Relaxed structures: P63/mmc MoSe2(0001) on Cmcm BaPdS2(010)

4 cells of MoSe2(0001) on 1 of BaPdS2(010), with [1-100] along [001]; the film is strained by +2.4% and −2.2% in the plane and +0.2% along its normal. The learned potential PET-MAD placed the film on the substrate, for up to three pairs of terminations. DFT then relaxed up to 6 Å on each side of the interface, with the rest of the substrate held and the rest of the film rigid, and the same atoms of each slab alone.

The strained slab of P63/mmc MoSe2(0001) alone (16 Mo and 32 Se atoms), relaxed in r2SCAN+rVV10:
48
Lattice="5.6048 0 0 0 6.7771 0 0 0 38.4" pbc="T T F"
Se 3.307 1.667 7.665
Se 0.505 3.361 7.665
Se 3.307 5.056 7.665
Se 0.505 6.75 7.665
Mo 5.193 1.667 9.318
Mo 2.39 3.361 9.318
Mo 5.193 5.056 9.318
Mo 2.39 6.75 9.319
Se 3.308 1.667 10.974
Se 0.505 3.361 10.974
Se 3.308 5.055 10.974
Se 0.505 6.75 10.974
Se 5.193 1.659 14.26
Se 2.391 3.353 14.26
Se 5.193 5.047 14.26
Se 2.391 6.742 14.26
Mo 3.306 1.659 15.919
Mo 0.504 3.353 15.919
Mo 3.306 5.047 15.919
Mo 0.504 6.742 15.919
Se 5.192 1.659 17.578
Se 2.39 3.354 17.578
Se 5.192 5.048 17.578
Se 2.39 6.742 17.578
Se 3.32 1.661 20.832
Se 0.517 3.355 20.832
Se 3.32 5.049 20.832
Se 0.517 6.744 20.832
Mo 5.206 1.66 22.489
Mo 2.404 3.354 22.489
Mo 5.206 5.049 22.489
Mo 2.404 6.743 22.489
Se 3.321 1.659 24.148
Se 0.519 3.354 24.148
Se 3.321 5.048 24.148
Se 0.519 6.742 24.148
Se 5.203 1.663 27.453
Se 2.401 3.357 27.453
Se 5.203 5.051 27.453
Se 2.401 6.745 27.453
Mo 3.316 1.664 29.102
Mo 0.513 3.358 29.102
Mo 3.316 5.052 29.102
Mo 0.513 6.747 29.102
Se 5.203 1.664 30.756
Se 2.401 3.359 30.756
Se 5.203 5.053 30.756
Se 2.401 6.747 30.756
